Relaxed structures: P63/mmc Ru(10-10) on P3121 B2O3(01-11)

7 cells of Ru(10-10) on 2 of B2O3(01-11), with [0001] along [2-1-10]; the film is strained by +1.3% and −4.7% in the plane and +1.4% along its normal. The learned potential PET-MAD placed the film on the substrate, for up to three pairs of terminations. DFT then relaxed up to 6 Å on each side of the interface, with the rest of the substrate held and the rest of the film rigid, and the same atoms of each slab alone.

The strained slab of P63/mmc Ru(10-10) alone (Ru70), relaxed in r2SCAN+rVV10:
70
Lattice="4.3238 0 0 0 18.0125 0 0 0 23.04" pbc="T T F"
Ru 1.615 1.614 6.48
Ru 1.615 4.187 6.48
Ru 1.615 6.76 6.48
Ru 1.615 9.334 6.48
Ru 1.615 11.907 6.48
Ru 1.615 14.48 6.48
Ru 1.615 17.053 6.48
Ru 3.777 0.327 7.2
Ru 3.777 2.901 7.2
Ru 3.777 5.474 7.2
Ru 3.777 8.047 7.2
Ru 3.777 10.62 7.2
Ru 3.777 13.193 7.2
Ru 3.777 15.767 7.2
Ru 1.616 0.327 8.743
Ru 1.616 2.9 8.743
Ru 1.616 5.474 8.743
Ru 1.616 8.047 8.743
Ru 1.616 10.62 8.743
Ru 1.616 13.193 8.743
Ru 1.616 15.767 8.743
Ru 3.777 1.614 9.544
Ru 3.777 4.187 9.544
Ru 3.777 6.76 9.544
Ru 3.777 9.334 9.544
Ru 3.777 11.907 9.544
Ru 3.777 14.48 9.544
Ru 3.777 17.053 9.544
Ru 1.616 1.614 11.106
Ru 1.616 4.187 11.106
Ru 1.616 6.76 11.106
Ru 1.616 9.334 11.106
Ru 1.616 11.907 11.106
Ru 1.616 14.48 11.106
Ru 1.616 17.053 11.106
Ru 3.777 0.328 11.916
Ru 3.777 2.901 11.916
Ru 3.777 5.474 11.916
Ru 3.777 8.047 11.916
Ru 3.777 10.621 11.916
Ru 3.777 13.194 11.916
Ru 3.777 15.767 11.916
Ru 1.615 0.326 13.492
Ru 1.615 2.899 13.492
Ru 1.615 5.472 13.492
Ru 1.615 8.046 13.492
Ru 1.615 10.619 13.492
Ru 1.615 13.192 13.492
Ru 1.615 15.765 13.492
Ru 3.779 1.613 14.287
Ru 3.779 4.186 14.287
Ru 3.779 6.759 14.287
Ru 3.779 9.332 14.287
Ru 3.779 11.905 14.287
Ru 3.779 14.478 14.287
Ru 3.779 17.052 14.287
Ru 1.613 1.612 15.817
Ru 1.613 4.185 15.817
Ru 1.613 6.758 15.817
Ru 1.613 9.332 15.817
Ru 1.613 11.905 15.817
Ru 1.613 14.478 15.817
Ru 1.613 17.051 15.817
Ru 3.772 0.325 16.514
Ru 3.772 2.899 16.514
Ru 3.772 5.472 16.514
Ru 3.772 8.045 16.514
Ru 3.772 10.618 16.514
Ru 3.772 13.191 16.514
Ru 3.772 15.765 16.514
